Relaxed point defects in MgBiNbO6 (P-421m)

Each is one defect in a periodic cell, named by the atoms that it adds and removes. Nearby atoms may have rearranged, and its site needn't be the most stable one. Unless it was free, the lattice is the bulk crystal's, which may come from another functional.

W in place of one Nb atom (Bi8Mg8Nb7O48W, charge +1), loosely relaxed in r2SCAN:
72
Lattice="-9.5792 0 0 0 -9.5792 0 -4.7896 -4.7896 9.512" pbc="T T T"
O -1.478 -8.66 0.839
O -6.29 -8.648 0.844
Bi -9.577 -7.19 0.834
Bi -4.793 -7.184 0.829
O -8.107 -5.711 0.844
O -3.294 -5.718 0.845
O -6.27 -3.872 0.846
O -1.47 -3.889 0.845
Bi -9.581 -2.394 0.829
Bi -4.788 -2.4 0.814
O -8.117 -0.896 0.843
O -3.316 -0.92 0.855
Mg -7.201 -9.565 2.436
Mg -2.383 -9.567 2.433
Mg -7.193 -4.798 2.431
Mg -2.386 -4.8 2.438
O -3.857 -8.115 2.488
O -5.722 -6.255 2.492
O -8.65 -3.329 2.487
O -3.858 -3.329 2.487
O -10.508 -1.463 2.492
O -5.724 -1.46 2.484
O -8.679 -8.085 2.563
O -10.476 -6.286 2.567
Nb -4.792 -7.185 4.033
Nb -9.583 -2.395 4.032
Nb -4.791 -2.376 3.989
O -8.142 -10.543 4.069
O -3.353 -10.536 4.064
O -10.963 -8.564 4.081
O -6.224 -8.622 4.07
W -9.573 -7.164 4.067
O -8.193 -5.799 4.08
O -3.352 -5.753 4.071
O -11.015 -3.832 4.07
O -6.225 -3.827 4.059
O -8.638 -8.127 5.347
O -10.541 -11.007 5.441
O -3.822 -8.148 5.438
O -10.518 -6.243 5.358
O -5.758 -6.22 5.44
O -8.616 -3.367 5.436
O -5.739 -11.026 5.464
Nb -11.967 -9.574 5.479
Nb -7.135 -9.632 5.465
Nb -7.162 -4.769 5.487
Nb -12.036 -4.731 5.467
O -3.845 -3.343 5.455
O -12.892 -10.498 7.015
O -8.126 -10.491 7.015
O -11.034 -8.64 7.019
O -6.277 -8.639 7.014
O -12.883 -5.733 7.015
O -8.12 -5.728 7.015
O -11.032 -3.883 7.014
O -6.263 -3.867 7.021
Mg -9.58 -11.977 7.076
Mg -4.785 -11.968 7.09
Mg -9.577 -7.181 7.082
Mg -4.791 -7.187 7.076
O -13.451 -12.889 8.673
O -8.662 -12.893 8.67
O -10.496 -11.053 8.668
O -5.703 -11.057 8.677
Bi -11.971 -9.574 8.683
Bi -7.186 -9.579 8.682
O -13.451 -8.101 8.67
O -8.66 -8.1 8.666
O -10.493 -6.266 8.667
O -5.71 -6.266 8.668
Bi -11.974 -4.791 8.681
Bi -7.203 -4.805 8.687

W in place of one Nb atom (Bi8Mg8Nb7O48W, charge -1), loosely relaxed in r2SCAN:
72
Lattice="-9.5792 0 0 0 -9.5792 0 -4.7896 -4.7896 9.512" pbc="T T T"
O -1.515 -8.689 0.825
O -6.327 -8.619 0.834
Bi -4.79 -7.193 0.821
Bi -9.562 -7.123 0.75
O -8.003 -5.597 0.766
O -1.426 -3.945 0.831
Bi -9.573 -2.413 0.821
O -3.302 -0.903 0.824
O -3.261 -5.749 0.867
O -6.216 -3.808 0.879
Bi -4.766 -2.345 0.852
O -8.139 -0.875 0.867
Mg -2.4 -9.575 2.414
Mg -7.177 -4.774 2.415
Mg -7.151 -9.588 2.45
O -3.858 -8.11 2.49
O -5.707 -6.237 2.486
Mg -2.39 -4.769 2.455
O -8.64 -3.318 2.493
O -3.837 -3.323 2.517
O -10.503 -1.459 2.484
O -5.715 -1.444 2.527
O -8.643 -8.15 2.749
O -10.531 -6.259 2.771
O -3.327 -10.524 4.005
O -6.215 -8.593 4.045
W -9.623 -7.268 3.989
Nb -4.755 -7.112 4.034
O -10.998 -3.813 4.048
Nb -9.556 -2.323 4.033
O -8.138 -10.531 4.091
O -10.97 -8.591 4.114
O -8.19 -5.812 4.06
O -3.349 -5.735 4.091
O -6.243 -3.859 4.069
Nb -4.823 -2.467 4.05
O -5.725 -10.973 5.421
O -3.836 -8.156 5.435
O -5.772 -6.236 5.445
O -8.636 -3.373 5.431
O -3.79 -3.332 5.433
O -10.561 -11.02 5.452
Nb -12.087 -9.666 5.488
Nb -7.147 -9.479 5.477
O -8.628 -8.086 5.484
O -10.483 -6.228 5.482
Nb -11.836 -4.788 5.485
Nb -7.271 -4.848 5.463
Mg -4.806 -11.995 7.031
O -12.893 -10.493 7.035
O -8.126 -10.49 6.977
O -11.024 -8.634 6.988
O -6.249 -8.616 7.018
O -12.89 -5.723 6.981
O -8.118 -5.72 7.038
O -11.015 -3.85 7.023
O -6.267 -3.878 6.974
Mg -9.556 -11.951 7.074
Mg -9.577 -7.188 7.082
Mg -4.772 -7.158 7.074
O -5.754 -11.046 8.536
O -13.451 -12.923 8.561
O -8.678 -12.901 8.659
O -10.423 -11.005 8.664
Bi -7.212 -9.607 8.662
Bi -11.873 -9.484 8.682
O -8.662 -8.114 8.682
O -13.391 -8.028 8.653
O -10.515 -6.253 8.667
O -5.715 -6.292 8.668
Bi -12.015 -4.801 8.667
Bi -7.149 -4.76 8.67
